Relaxed point defects in Ca4Bi2O (I4/mmm)

Each is one defect in a periodic cell, named by the atoms that it adds and removes. Nearby atoms may have rearranged, and its site needn't be the most stable one. Unless it was free, the lattice is the bulk crystal's, which may come from another functional.

One interstitial H atom (Bi14Ca28HO7, charge +1), loosely relaxed in r2SCAN+rVV10:
50
Lattice="9.4293 -4.7146 0 2.3573 7.072 -8.2161 2.3573 7.072 8.2161" pbc="T T T"
O 2.359 7.075 -8.197
Bi 4.707 4.727 -5.91
Bi 9.438 4.702 -5.908
Ca 11.78 2.362 -5.666
Ca 7.078 2.362 -5.536
Ca 7.073 7.074 -5.53
Ca 9.4 -0.043 -2.687
Ca 4.76 4.669 -2.683
Ca 9.408 4.752 -2.684
Ca 4.769 9.463 -2.683
Bi 2.362 2.361 -2.315
Bi 7.094 2.355 -2.307
Bi 2.373 7.071 -2.299
Bi 7.065 7.076 -2.3
Bi 11.794 7.074 -2.319
H 2.365 7.073 -0.231
Ca 4.719 -2.355 -0.002
Ca 9.428 -2.349 -0.012
Ca 2.38 0.006 -0.012
O 4.723 -0.001 -0.007
Ca 7.069 -0.011 -0.002
O 9.436 0.003 -0.026
Ca 4.731 2.349 -0.005
Ca 9.382 2.357 0.003
Ca 2.36 4.663 0
O 4.713 4.715 -0.013
Ca 7.076 4.717 -0.004
O 9.437 4.716 -0.024
Ca 11.792 4.769 0.004
Ca 4.765 7.075 0
Ca 9.423 7.083 -0.002
O 4.713 9.429 -0.016
Ca 7.08 9.44 -0.003
O 9.425 9.435 -0.005
Ca 11.768 9.425 -0.008
Ca 4.722 11.783 -0.011
Bi 2.355 2.353 2.31
Bi 7.08 2.363 2.295
Bi 2.36 7.069 2.265
Bi 7.063 7.077 2.288
Bi 11.795 7.071 2.315
Ca 9.401 -0.022 2.681
Ca 4.732 4.698 2.68
Ca 9.41 4.743 2.678
Ca 4.737 9.459 2.685
Ca 7.077 2.354 5.514
Ca 7.084 7.07 5.518
Ca 2.368 7.07 5.58
Bi 4.722 4.724 5.906
Bi 9.438 4.699 5.901

One interstitial H atom (Bi14Ca28HO7, charge -1), relaxed in r2SCAN+rVV10:
50
Lattice="9.4293 -4.7146 0 2.3573 7.072 -8.2161 2.3573 7.072 8.2161" pbc="T T T"
Ca 7.021 4.718 -8.151
O 11.788 2.381 -8.019
Bi 4.644 4.658 -5.88
Bi 9.392 4.703 -5.864
Ca 11.774 2.34 -5.571
Ca 7.04 2.338 -5.543
Ca 7.068 7.07 -5.538
Ca 9.43 -0.273 -2.909
Ca 4.75 4.688 -2.665
Ca 9.429 4.702 -2.671
Ca 4.724 9.442 -2.675
Bi 2.339 6.973 -2.368
Bi 11.815 7.162 -2.369
Bi 7.087 2.276 -2.317
Bi 7.078 7.067 -2.335
Bi 2.459 2.328 -2.176
O 9.455 4.707 -0.273
O 4.696 9.438 -0.276
Ca 9.443 2.324 -0.062
Ca 11.792 4.714 -0.138
Ca 4.723 7.071 -0.056
Ca 9.421 7.071 -0.052
Ca 4.705 11.818 -0.066
Ca 2.367 4.683 -0.009
O 4.756 4.708 -0.017
Ca 7.124 4.711 0.001
Ca 7.025 9.433 0.002
O 9.394 9.433 -0.013
Ca 11.775 9.457 -0.01
Ca 9.427 -2.359 0.11
Ca 2.351 0.007 0.065
Ca 7.078 -0.006 0.066
Ca 4.769 2.352 0.067
O 4.716 0 0.189
O 9.431 -0.029 0.207
Bi 2.389 7.025 2.173
Bi 11.756 7.125 2.174
Bi 7.141 2.422 2.336
Bi 7.07 7.071 2.293
Bi 2.391 2.375 2.351
Ca 9.446 0.016 2.642
Ca 4.742 4.737 2.671
Ca 9.703 4.699 2.912
Ca 4.439 9.448 2.917
H 11.792 4.712 4.125
Ca 11.792 2.625 5.307
Ca 7.045 2.382 5.549
Ca 7.076 7.071 5.487
Bi 4.716 4.788 5.9
Bi 9.342 4.741 6.044

Ge in place of one Bi atom (Bi13Ca28GeO7, charge -1), relaxed in r2SCAN+rVV10:
49
Lattice="9.4293 -4.7146 0 2.3573 7.072 -8.2161 2.3573 7.072 8.2161" pbc="T T T"
Ca 7.079 4.709 -8.208
Bi 4.696 4.728 -5.893
Bi 9.456 4.695 -5.906
Ca 7.068 2.355 -5.571
Ca 7.079 7.066 -5.561
Ca 2.366 7.067 -5.142
Ca 9.545 0.111 -2.688
Ca 9.552 4.59 -2.705
Ca 4.621 9.306 -2.667
Ca 4.631 4.813 -2.636
Bi 2.378 2.361 -2.32
Bi 7.073 2.36 -2.316
Bi 7.12 7.052 -2.316
Bi 11.769 7.05 -2.318
Ge 2.358 7.075 -2.127
Ca 9.445 -2.374 -0.013
Ca 2.342 -0.01 0.003
Ca 7.086 0.003 -0.006
Ca 4.707 2.36 -0.008
Ca 9.479 2.354 -0.012
O 4.718 4.708 -0.034
Ca 7.078 4.71 -0.014
Ca 11.794 4.654 -0.015
Ca 2.36 4.762 -0.026
Ca 4.678 7.063 -0.021
Ca 9.45 7.059 0.011
O 4.724 9.425 0.028
Ca 7.074 9.412 0.002
Ca 11.818 9.427 0.006
Ca 4.718 11.787 -0.013
O 4.717 -0.005 0.063
O 9.435 -0.009 0.073
O 9.438 4.709 0.12
O 9.441 9.424 0.096
Bi 2.35 2.341 2.318
Bi 7.064 2.358 2.299
Bi 7.06 7.062 2.306
Bi 11.823 7.082 2.316
Bi 2.374 7.057 2.359
Ca 9.445 -0.002 2.642
Ca 9.44 4.709 2.636
Ca 4.707 4.706 2.702
Ca 4.712 9.419 2.66
Ca 7.089 2.346 5.481
Ca 7.076 7.067 5.503
Ca 2.362 7.065 5.571
Bi 4.737 4.666 5.907
Bi 9.432 4.735 5.894
O 2.366 7.065 7.96

Ge in place of one Bi atom (Bi13Ca28GeO7, charge +1), loosely relaxed in r2SCAN+rVV10:
49
Lattice="9.4293 -4.7146 0 2.3573 7.072 -8.2161 2.3573 7.072 8.2161" pbc="T T T"
Ca 7.114 4.678 -8.166
Bi 4.732 4.714 -5.948
Bi 9.497 4.667 -5.834
Ca 7.093 2.332 -5.524
Ca 7.099 7.031 -5.476
Ca 2.424 6.991 -5.204
Ca 4.714 4.72 -2.901
Ca 4.714 9.384 -2.663
Ca 9.476 -0.01 -2.648
Ca 9.436 4.757 -2.627
Bi 2.392 2.316 -2.293
Bi 7.058 2.369 -2.275
Bi 11.813 7.027 -2.303
Bi 7.119 7.075 -2.281
Ge 2.548 6.928 -2.098
O 3.836 5.597 -1.132
O 9.481 4.689 -0.156
Ca 9.443 -2.416 0.032
Ca 2.343 -0.047 0.016
O 4.734 -0.048 0.033
Ca 7.098 -0.043 0.028
O 9.388 -0.027 0.012
Ca 4.706 2.171 -0.018
Ca 9.481 2.327 -0.019
Ca 2.236 4.684 0.005
Ca 7.251 4.722 -0.025
Ca 11.817 4.686 0.006
Ca 9.49 7.081 0.03
Ca 4.734 7.202 0.016
Ca 7.11 9.42 0.042
Ca 11.832 9.404 0.049
Ca 4.721 11.782 0.028
O 9.468 9.4 0.126
O 4.745 9.474 0.083
Bi 2.419 2.37 2.31
Bi 7.038 2.419 2.274
Bi 2.382 7.025 2.334
Bi 7.062 6.969 2.306
Bi 11.802 7.05 2.356
Ca 9.431 -0.009 2.721
Ca 4.724 9.426 2.715
Ca 9.493 4.678 2.819
Ca 4.7 4.712 3.011
Ca 7.102 2.336 5.518
Ca 7.088 7.007 5.527
Ca 2.377 7.05 5.6
Bi 4.757 4.66 6.011
Bi 9.441 4.689 5.956
O 2.374 7.053 8.046

Ge in place of one Bi atom (Bi13Ca28GeO7, atomic moments summing to 0.6 μB), relaxed in r2SCAN+rVV10:
49
Lattice="9.4293 -4.7146 0 2.3573 7.072 -8.2161 2.3573 7.072 8.2161" pbc="T T T"
Ca 7.078 4.709 -8.206
Bi 4.694 4.733 -5.886
Bi 9.453 4.688 -5.91
Ca 7.069 2.355 -5.571
Ca 7.078 7.063 -5.559
Ca 2.361 7.079 -5.19
Ca 9.48 0.084 -2.68
Ca 9.483 4.616 -2.707
Ca 4.677 9.327 -2.664
Ca 4.693 4.788 -2.643
Bi 2.378 2.4 -2.325
Bi 7.067 2.357 -2.314
Bi 11.779 7.011 -2.318
Bi 7.12 7.054 -2.309
Ge 2.359 7.071 -2.149
Ca 9.441 -2.373 -0.011
Ca 2.342 -0.005 0.007
O 4.712 -0.006 0.042
Ca 7.079 -0.003 0.002
Ca 9.46 2.35 0.002
Ca 4.712 2.356 0
O 4.721 4.708 -0.031
Ca 7.082 4.706 0.005
Ca 11.797 4.665 0.012
Ca 2.362 4.754 0.001
Ca 4.698 7.061 -0.008
Ca 9.45 7.06 0.013
O 4.722 9.422 0.007
Ca 7.078 9.416 0.005
Ca 11.817 9.425 0.006
Ca 4.72 11.791 -0.01
O 9.433 -0.008 0.053
O 9.444 4.704 0.091
O 9.445 9.424 0.076
Bi 2.345 2.341 2.317
Bi 7.069 2.352 2.308
Bi 7.066 7.065 2.308
Bi 11.821 7.082 2.316
Bi 2.373 7.063 2.352
Ca 9.434 -0.008 2.647
Ca 9.437 4.712 2.648
Ca 4.71 4.708 2.695
Ca 4.72 9.426 2.667
Ca 7.086 2.345 5.492
Ca 7.087 7.066 5.509
Ca 2.366 7.064 5.572
Bi 4.735 4.684 5.905
Bi 9.428 4.727 5.893
O 2.366 7.066 7.959

N in place of one O atom (Bi14Ca28NO6, charge -1), loosely relaxed in r2SCAN+rVV10:
49
Lattice="9.4293 -4.7146 0 2.3573 7.072 -8.2161 2.3573 7.072 8.2161" pbc="T T T"
Bi 4.735 4.693 -5.902
Bi 9.403 4.74 -5.893
Ca 11.776 2.359 -5.676
Ca 7.076 2.359 -5.547
Ca 7.073 7.071 -5.544
Ca 9.436 -0.003 -2.684
Ca 4.725 4.712 -2.7
Ca 9.429 4.708 -2.702
Ca 4.715 9.427 -2.687
Bi 2.4 2.383 -2.312
Bi 7.077 2.365 -2.322
Bi 11.759 7.046 -2.314
Bi 2.367 7.073 -2.319
Bi 7.067 7.066 -2.313
Ca 4.721 -2.359 -0.002
Ca 9.428 -2.362 -0.003
Ca 2.349 -0.003 -0.001
O 4.74 0.005 -0.003
Ca 7.082 -0.001 0
O 9.438 0.03 0.001
Ca 4.724 2.356 -0.001
Ca 9.425 2.364 -0.005
Ca 2.358 4.712 -0.005
O 4.72 4.714 -0.007
Ca 7.074 4.712 -0.002
O 9.427 4.713 -0.004
Ca 11.788 4.718 -0.003
Ca 4.717 7.064 -0.001
Ca 9.427 7.071 -0.003
O 4.709 9.399 -0.008
Ca 7.064 9.428 -0.004
O 9.405 9.42 -0.005
Ca 11.798 9.433 -0.001
Ca 4.712 11.795 -0.002
Bi 2.39 2.369 2.3
Bi 7.076 2.362 2.314
Bi 11.776 2.357 2.31
Bi 11.753 7.046 2.313
Bi 7.069 7.074 2.304
Ca 9.422 0.001 2.682
Ca 4.721 4.719 2.692
Ca 9.419 4.716 2.69
Ca 4.705 9.433 2.68
Ca 7.08 2.356 5.538
Ca 7.079 7.066 5.541
Ca 11.784 2.355 5.67
Bi 4.742 4.678 5.892
Bi 9.404 4.738 5.888
N 2.359 7.073 8.211

P in place of one O atom (Bi14Ca28O6P, charge -1), loosely relaxed in r2SCAN+rVV10:
49
Lattice="9.4293 -4.7146 0 2.3573 7.072 -8.2161 2.3573 7.072 8.2161" pbc="T T T"
Bi 4.739 4.678 -5.912
Bi 9.4 4.755 -5.913
Ca 7.037 2.349 -5.513
Ca 11.782 2.357 -5.478
Ca 7.092 7.083 -5.51
Ca 9.444 0.022 -2.726
Ca 4.724 4.717 -2.722
Ca 9.428 4.707 -2.725
Ca 4.713 9.401 -2.729
Bi 2.413 2.408 -2.312
Bi 7.092 2.372 -2.299
Bi 11.743 7.017 -2.311
Bi 2.361 7.07 -2.298
Bi 7.06 7.051 -2.296
Ca 9.44 -2.148 -0.002
Ca 2.571 0.013 -0.004
O 4.823 0.016 -0.006
Ca 7.094 0.032 -0.001
O 9.456 0.109 -0.008
Ca 4.747 2.385 -0.002
Ca 9.434 2.388 -0.003
Ca 2.39 4.745 -0.004
O 4.735 4.707 -0.007
Ca 7.073 4.714 -0.003
O 9.41 4.721 -0.003
Ca 11.756 4.683 -0.002
Ca 4.712 7.039 -0.002
Ca 9.399 7.043 -0.002
O 4.689 9.318 -0.004
Ca 7.052 9.396 -0.004
O 9.323 9.412 -0.005
Ca 11.575 9.413 0.001
Ca 4.706 11.575 -0.003
Bi 2.404 2.414 2.305
Bi 7.085 2.378 2.29
Bi 11.785 2.356 2.294
Bi 11.731 7.019 2.31
Bi 7.051 7.052 2.297
Ca 9.432 0.026 2.719
Ca 4.719 4.721 2.717
Ca 9.421 4.712 2.714
Ca 4.703 9.408 2.715
Ca 7.053 2.344 5.5
Ca 2.362 7.069 5.468
Ca 7.108 7.078 5.503
Bi 4.747 4.673 5.907
Bi 9.407 4.751 5.907
Ca 7.072 4.714 8.214
P 2.358 7.071 8.211

P in place of one O atom (Bi14Ca28O6P, charge +1), relaxed in r2SCAN+rVV10:
49
Lattice="9.4293 -4.7146 0 2.3573 7.072 -8.2161 2.3573 7.072 8.2161" pbc="T T T"
Bi 9.528 4.783 -5.953
Ca 7.484 2.447 -5.551
Bi 4.819 4.488 -5.62
Ca 2.697 7.021 -5.458
Ca 6.839 7.071 -5.349
Ca 4.872 2.032 -3.858
Ca 9.448 0.051 -2.695
Ca 9.481 4.765 -2.724
Ca 4.64 9.296 -2.65
Bi 2.322 2.592 -2.405
Ca 4.736 4.942 -2.425
Bi 7.222 2.375 -2.161
Bi 11.758 2.402 -2.227
Bi 11.889 7.106 -2.157
Bi 7.149 6.994 -2.148
Ca 9.659 -2.326 0.013
P 1.707 -0.137 -0.045
Ca 7.257 -0.063 -0.033
O 3.531 -0.047 0.014
O 9.492 0.005 -0.036
Ca 4.411 2.227 0.041
O 4.684 4.676 0.026
Ca 11.664 9.498 -0.006
Ca 4.989 11.68 0.029
Ca 9.474 2.373 0.102
Ca 7.058 4.616 0.116
Ca 11.797 4.74 0.073
Ca 2.362 4.785 0.083
Ca 9.112 11.78 0.135
Ca 4.707 7.039 0.164
Ca 9.451 7.029 0.158
Ca 7.101 9.248 0.195
O 4.728 9.348 0.24
O 9.455 4.709 0.287
O 9.44 9.415 0.319
Bi 6.963 2.176 2.239
Bi 11.948 7.172 2.295
Bi 11.767 2.335 2.396
Bi 2.324 2.492 2.449
Bi 7.013 6.848 2.466
Ca 4.486 9.456 2.623
Ca 9.45 -0.011 2.82
Ca 4.695 4.566 2.752
Ca 9.443 4.668 2.759
Ca 7.129 2.225 5.397
Ca 2.556 7.004 5.518
Bi 4.67 4.085 5.815
Ca 6.071 6.684 5.938
Bi 9.359 4.717 5.995

Sn in place of one Bi atom (Bi13Ca28O7Sn, charge +1, atomic moments summing to 1.1 μB), relaxed in r2SCAN+rVV10:
49
Lattice="9.4293 -4.7146 0 2.3573 7.072 -8.2161 2.3573 7.072 8.2161" pbc="T T T"
Bi 4.704 4.734 -5.889
Bi 9.427 4.716 -5.923
Ca 7.074 2.356 -5.544
Ca 11.742 2.355 -5.519
Ca 7.068 7.062 -5.539
Ca 9.419 -0.017 -2.702
Ca 4.748 4.687 -2.662
Ca 9.421 4.71 -2.707
Ca 4.752 9.458 -2.661
Bi 7.101 2.35 -2.308
Bi 2.379 2.38 -2.325
Bi 11.776 7.042 -2.336
Sn 2.375 7.067 -2.32
Bi 7.053 7.069 -2.321
Ca 9.43 -2.358 -0.014
Ca 2.356 -0.001 -0.004
O 4.716 -0.003 -0.026
Ca 7.076 -0.01 -0.008
O 9.442 0.003 -0.006
Ca 4.722 2.349 0.006
Ca 9.426 2.356 0.02
Ca 2.371 4.705 0.02
O 4.729 4.7 0.014
Ca 7.081 4.712 0.009
O 9.438 4.706 -0.005
Ca 11.795 4.72 0.015
Ca 4.718 7.067 0.016
Ca 9.428 7.066 -0.003
O 4.724 9.433 0.01
Ca 7.076 9.432 0.009
O 9.428 9.427 -0.01
Ca 11.785 9.427 -0.013
Ca 4.718 11.79 -0.002
Bi 2.349 2.337 2.327
Bi 7.074 2.348 2.305
Bi 11.779 2.354 2.313
Bi 7.075 7.072 2.313
Bi 11.782 7.074 2.305
Ca 9.425 -0.013 2.673
Ca 4.719 4.716 2.684
Ca 9.428 4.719 2.681
Ca 4.715 9.436 2.673
Ca 7.075 2.361 5.529
Ca 7.087 7.063 5.533
Ca 2.362 7.069 5.553
Bi 4.726 4.716 5.896
Bi 9.433 4.705 5.887
O 11.785 2.356 8.143
Ca 7.072 4.714 8.208

Sn in place of one Bi atom (Bi13Ca28O7Sn, atomic moments summing to 0.6 μB), relaxed in r2SCAN+rVV10:
49
Lattice="9.4293 -4.7146 0 2.3573 7.072 -8.2161 2.3573 7.072 8.2161" pbc="T T T"
Bi 4.711 4.733 -5.931
Bi 9.424 4.696 -5.941
Ca 7.07 2.359 -5.555
Ca 7.068 7.066 -5.548
Ca 11.783 2.365 -5.415
Ca 9.429 0.053 -2.721
Ca 9.436 4.66 -2.736
Ca 4.732 4.757 -2.717
Ca 4.723 9.367 -2.72
Bi 2.373 2.426 -2.334
Bi 7.059 2.366 -2.306
Bi 11.783 6.997 -2.329
Sn 2.364 7.066 -2.27
Bi 7.105 7.051 -2.304
Ca 9.431 -2.355 -0.026
Ca 2.352 0.001 -0.025
O 4.709 0 -0.024
Ca 7.071 0.002 -0.003
Ca 4.712 2.364 0
Ca 9.439 2.354 0.019
Ca 2.36 4.741 0.026
Ca 7.079 4.71 0.026
Ca 11.791 4.685 0.026
Ca 4.713 7.066 0.017
Ca 9.439 7.058 0.001
Ca 7.076 9.422 -0.005
O 9.437 9.423 -0.014
Ca 11.796 9.425 -0.025
Ca 4.718 11.782 -0.025
O 9.423 -0.005 0.095
O 4.725 4.712 0.106
O 9.432 4.709 0.116
O 4.725 9.428 0.08
Bi 2.344 2.335 2.288
Bi 7.056 2.342 2.317
Bi 7.082 7.082 2.317
Bi 11.802 7.093 2.291
Bi 2.358 7.072 2.357
Ca 9.423 -0.009 2.641
Ca 4.719 9.434 2.643
Ca 4.713 4.714 2.652
Ca 9.429 4.71 2.651
Ca 7.08 2.342 5.521
Ca 7.079 7.076 5.524
Ca 2.362 7.068 5.57
Bi 4.725 4.694 5.881
Bi 9.432 4.726 5.882
O 2.36 7.071 8.032
Ca 7.072 4.713 8.19

Sn in place of one Bi atom (Bi13Ca28O7Sn, charge +2, atomic moments summing to 1.3 μB), loosely relaxed in r2SCAN+rVV10:
49
Lattice="9.4293 -4.7146 0 2.3573 7.072 -8.2161 2.3573 7.072 8.2161" pbc="T T T"
Bi 4.575 4.679 -5.909
Bi 9.332 4.682 -5.897
Ca 11.667 2.288 -5.709
Ca 6.957 2.34 -5.478
Ca 6.912 7.028 -5.43
Ca 9.149 -0.154 -2.891
Ca 4.655 4.705 -2.746
Ca 9.178 4.852 -2.701
Ca 4.663 9.453 -2.63
Sn 11.337 2.436 -2.53
Bi 6.946 7.04 -2.257
Bi 7.028 2.321 -2.232
Bi 2.233 2.39 -2.23
Bi 11.652 7.012 -2.223
O 3.364 6.108 -1.569
O 4.566 9.366 -0.175
Ca 9.33 -2.494 0.002
Ca 2.264 -0.047 -0.003
O 4.587 -0.039 -0.043
Ca 2.449 4.731 -0.016
Ca 4.646 7.013 0.04
Ca 6.94 9.385 0.024
O 9.294 9.399 -0.014
Ca 11.638 9.385 -0.003
O 14.025 9.376 0.048
Ca 4.607 11.731 -0.018
Ca 9.29 11.731 0.017
Ca 6.836 -0.06 0.05
Ca 4.618 2.316 0.104
Ca 9.242 2.452 0.112
Ca 6.945 4.702 0.135
O 9.301 4.712 0.15
Ca 11.664 4.731 0.06
Ca 9.275 7.058 0.071
O 4.689 4.599 0.403
Bi 11.644 2.325 2.262
Bi 11.7 7.051 2.263
Bi 7.003 2.228 2.363
Bi 2.193 2.299 2.352
Bi 6.964 7.099 2.386
Ca 4.631 4.661 2.74
Ca 9.295 4.711 2.729
Ca 4.602 9.391 2.795
Ca 9.343 -0.069 2.922
Ca 11.676 2.301 5.495
Ca 6.934 2.317 5.581
Ca 6.946 7.044 5.575
Bi 4.605 4.692 5.932
Bi 9.327 4.669 5.959

Sn in place of one Bi atom (Bi31Ca64O16Sn, charge -1), relaxed in r2SCAN+rVV10:
112
Lattice="-9.4293 -9.4293 0 9.4293 -9.4293 0 0 0 16.4321" pbc="T T T"
Ca 0.001 -16.51 0.009
Ca -2.356 -14.145 0.015
O 0.001 -14.144 0.017
Ca 2.358 -14.145 0.015
Ca -4.715 -11.786 0.015
Ca 0.001 -11.787 0.018
Ca 4.717 -11.786 0.015
Ca -7.08 -9.429 0.01
O -4.714 -9.429 0.016
Ca -2.358 -9.429 0.018
O 0.001 -9.429 0.018
Ca 2.36 -9.429 0.018
O 4.716 -9.429 0.017
Ca 7.082 -9.429 0.009
Ca -4.715 -7.071 0.015
Ca 0.001 -7.07 0.018
Ca 4.717 -7.071 0.015
O -4.713 -4.714 0.018
Ca -2.356 -4.712 0.015
O 0.001 -4.713 0.017
Ca 2.358 -4.712 0.015
O 4.716 -4.714 0.019
Ca 0.001 -2.348 0.009
Bi -2.353 -16.502 2.314
Bi -7.071 -11.784 2.315
Bi -2.354 -11.785 2.333
Bi 2.36 -11.785 2.332
Bi -7.071 -7.072 2.315
Bi -2.354 -7.071 2.333
Bi 2.36 -7.071 2.332
Bi -2.353 -2.354 2.315
Ca -4.712 -14.143 2.711
Ca 0.003 -14.148 2.706
Ca -4.717 -9.429 2.706
Ca 0.003 -9.429 2.705
Ca 4.722 -9.429 2.706
Ca -4.712 -4.714 2.71
Ca 0.003 -4.71 2.706
Ca -9.426 -9.429 2.889
Ca 2.293 -16.563 5.539
Ca 7.135 -7.135 5.534
Ca -2.294 -2.293 5.535
Ca 2.293 -2.295 5.538
Ca -2.363 -11.791 5.56
Ca 2.362 -11.79 5.56
Ca -2.363 -7.067 5.559
Ca 2.362 -7.067 5.56
Bi -0.001 -14.129 5.927
Bi -4.702 -9.429 5.926
Bi -0.001 -9.429 5.921
Bi 4.701 -9.429 5.927
Bi -4.715 -4.714 5.921
Bi -0.001 -4.729 5.927
Bi 4.715 -4.715 5.922
Sn -0.001 0 5.998
Ca 0 -16.528 8.231
Ca -2.356 -14.15 8.235
Ca 2.357 -14.15 8.233
Ca -4.72 -11.786 8.234
O -2.356 -11.786 8.242
Ca 0.001 -11.788 8.236
O 2.357 -11.786 8.241
Ca 4.721 -11.786 8.234
Ca -7.097 -9.43 8.232
Ca -2.358 -9.429 8.237
Ca 2.359 -9.429 8.237
Ca 7.098 -9.429 8.233
Ca -4.72 -7.073 8.233
O -2.356 -7.072 8.241
Ca 0 -7.07 8.236
O 2.357 -7.072 8.242
Ca 4.721 -7.072 8.235
Ca -2.356 -4.708 8.234
Ca 2.357 -4.708 8.234
Ca 0.001 -2.331 8.232
O -7.065 -7.065 8.315
O 7.066 -7.065 8.328
O -2.364 -2.364 8.325
O 2.365 -2.364 8.318
Bi 0.002 -9.429 10.549
Bi -4.713 -4.714 10.55
Bi -4.713 -14.143 10.551
Bi 0.002 -14.133 10.552
Bi -9.427 -9.428 10.592
Bi -4.702 -9.429 10.552
Bi 4.706 -9.429 10.553
Bi 0.002 -4.724 10.552
Ca -2.353 -16.503 10.895
Ca -7.072 -11.783 10.896
Ca -2.358 -11.789 10.911
Ca 2.362 -11.79 10.911
Ca -7.072 -7.074 10.897
Ca -2.358 -7.069 10.91
Ca 2.362 -7.069 10.911
Ca -2.354 -2.356 10.896
Ca 0 -14.149 13.76
Ca -4.72 -9.429 13.759
Ca 0 -9.428 13.759
Ca 4.72 -9.428 13.76
Ca -4.715 -4.714 13.758
Ca 0 -4.708 13.76
Ca 4.714 -4.714 13.759
Ca 0 0.001 13.794
Bi -2.355 -11.783 14.135
Bi 2.355 -11.783 14.136
Bi -7.062 -7.062 14.127
Bi -2.355 -7.075 14.135
Bi 2.355 -7.074 14.136
Bi 7.062 -7.062 14.128
Bi -2.367 -2.367 14.127
Bi 2.367 -2.366 14.128
O 0.001 0 16.314

Rb in place of one Ca atom (Bi14Ca27O7Rb, charge -1), loosely relaxed in r2SCAN+rVV10:
49
Lattice="9.4293 -4.7146 0 2.3573 7.072 -8.2161 2.3573 7.072 8.2161" pbc="T T T"
Bi 4.793 4.634 -5.941
Bi 9.352 4.796 -5.939
Ca 7.089 2.347 -5.541
Rb 11.784 2.366 -5.455
Ca 7.047 7.089 -5.537
Ca 9.448 0.002 -2.677
Ca 4.719 4.735 -2.679
Ca 9.435 4.693 -2.686
Ca 4.713 9.421 -2.668
Bi 2.369 2.393 -2.32
Bi 7.085 2.357 -2.316
Bi 11.78 7.04 -2.318
Bi 7.072 7.067 -2.316
Bi 2.357 7.072 -2.116
O 4.695 0.015 -0.059
O 9.454 9.408 -0.054
Ca 9.43 -2.365 0.003
Ca 2.345 0.008 -0.007
Ca 7.061 0.004 -0.009
O 9.425 -0.015 0.014
Ca 9.426 2.347 0.029
Ca 4.718 2.372 -0.012
Ca 2.371 4.724 0.032
O 4.739 4.727 -0.026
Ca 7.076 4.714 -0.012
O 9.412 4.699 -0.015
Ca 11.78 4.705 0.033
Ca 4.723 7.079 0.027
Ca 9.429 7.054 -0.015
O 4.726 9.443 0.007
Ca 7.089 9.424 -0.012
Ca 11.804 9.42 -0.006
Ca 4.721 11.795 0.004
Bi 2.433 2.429 2.287
Bi 7.068 2.357 2.306
Bi 11.711 7 2.289
Bi 7.072 7.077 2.302
Bi 2.358 7.069 2.354
Ca 9.426 -0.007 2.675
Ca 4.73 4.737 2.698
Ca 9.41 4.698 2.685
Ca 4.713 9.442 2.682
Ca 7.087 2.344 5.545
Ca 7.066 7.081 5.546
Ca 2.361 7.07 5.562
Bi 4.724 4.697 5.906
Bi 9.429 4.731 5.907
O 2.36 7.072 7.929
Ca 7.075 4.712 8.194

Rb in place of one Ca atom (Bi14Ca27O7Rb, charge +1), loosely relaxed in r2SCAN+rVV10:
49
Lattice="9.4293 -4.7146 0 2.3573 7.072 -8.2161 2.3573 7.072 8.2161" pbc="T T T"
Bi 4.67 4.831 -5.935
Bi 9.312 4.903 -5.86
Ca 11.764 2.62 -5.615
Ca 7.078 2.497 -5.533
Ca 6.965 7.198 -5.473
Ca 9.45 0.111 -3.046
Ca 4.798 4.82 -2.791
Ca 9.434 4.863 -2.694
Ca 4.749 9.505 -2.696
Bi 2.447 2.576 -2.363
Bi 7.158 2.375 -2.266
Bi 11.74 2.385 -2.291
Bi 7.093 7.175 -2.296
Bi 11.798 7.181 -2.169
O 9.411 -3.67 -0.042
Ca 4.59 -2.23 -0.003
Rb 9.408 -1.252 0.007
Ca 6.742 0.096 0.004
O 4.574 0.151 0.007
Ca 2.257 0.263 -0.001
Ca 4.717 2.483 0.005
Ca 9.427 2.657 0.004
O 4.811 4.815 0.036
Ca 11.794 4.784 -0.001
Ca 2.648 4.862 0.001
Ca 7.106 4.852 0.005
O 9.447 4.865 0
Ca 4.788 7.17 0.003
Ca 9.472 7.228 -0.004
O 4.727 9.421 0
Ca 7.116 9.499 -0.005
O 9.447 9.576 -0.02
Ca 11.82 9.711 -0.003
Ca 4.745 11.648 -0.001
O 4.686 13.734 -0.048
Bi 11.797 7.194 2.166
Bi 7.156 2.374 2.271
Bi 11.733 2.395 2.301
Bi 7.099 7.181 2.3
Bi 2.428 2.567 2.359
Ca 9.427 4.87 2.707
Ca 4.74 9.502 2.693
Ca 4.782 4.826 2.762
Ca 9.43 0.12 3.052
Ca 7.092 2.498 5.544
Ca 6.977 7.19 5.472
Ca 11.771 2.624 5.647
Bi 4.684 4.827 5.922
Bi 9.318 4.917 5.858

Rb in place of one Ca atom (Bi14Ca27O7Rb, atomic moments summing to 0.4 μB), loosely relaxed in r2SCAN+rVV10:
49
Lattice="9.4293 -4.7146 0 2.3573 7.072 -8.2161 2.3573 7.072 8.2161" pbc="T T T"
Bi 4.681 4.831 -5.933
Bi 9.314 4.906 -5.845
Ca 11.769 2.598 -5.61
Ca 7.077 2.506 -5.529
Ca 6.992 7.209 -5.491
Ca 9.438 0.188 -2.994
Ca 4.768 4.834 -2.775
Ca 9.434 4.86 -2.695
Ca 4.743 9.498 -2.708
Bi 2.444 2.565 -2.367
Bi 11.778 2.449 -2.324
Bi 7.101 2.453 -2.285
Bi 7.097 7.181 -2.305
Bi 11.797 7.172 -2.217
O 4.693 13.65 -0.054
O 9.413 -3.76 -0.045
Ca 4.637 -2.221 -0.004
Rb 9.413 -1.402 0.009
Ca 2.272 0.223 -0.004
O 4.613 0.161 0.006
Ca 6.831 0.153 0.005
Ca 4.697 2.504 0.002
Ca 9.419 2.6 0.004
O 4.773 4.834 0.04
Ca 11.785 4.775 0.001
Ca 2.56 4.895 0.006
Ca 7.092 4.852 0.004
O 9.443 4.86 0.002
Ca 4.773 7.162 0.004
Ca 9.476 7.214 -0.003
O 4.729 9.4 -0.002
Ca 7.122 9.494 -0.007
O 9.453 9.573 -0.019
Ca 11.824 9.669 -0.005
Ca 4.737 11.597 -0.002
Bi 11.798 7.19 2.212
Bi 7.097 2.451 2.293
Bi 11.773 2.462 2.333
Bi 7.099 7.193 2.304
Bi 2.427 2.552 2.371
Ca 9.428 4.866 2.7
Ca 4.734 9.502 2.71
Ca 4.76 4.837 2.75
Ca 9.436 0.196 2.998
Ca 7.087 2.505 5.542
Ca 6.997 7.209 5.49
Ca 11.777 2.598 5.644
Bi 9.325 4.916 5.846
Bi 4.693 4.824 5.915
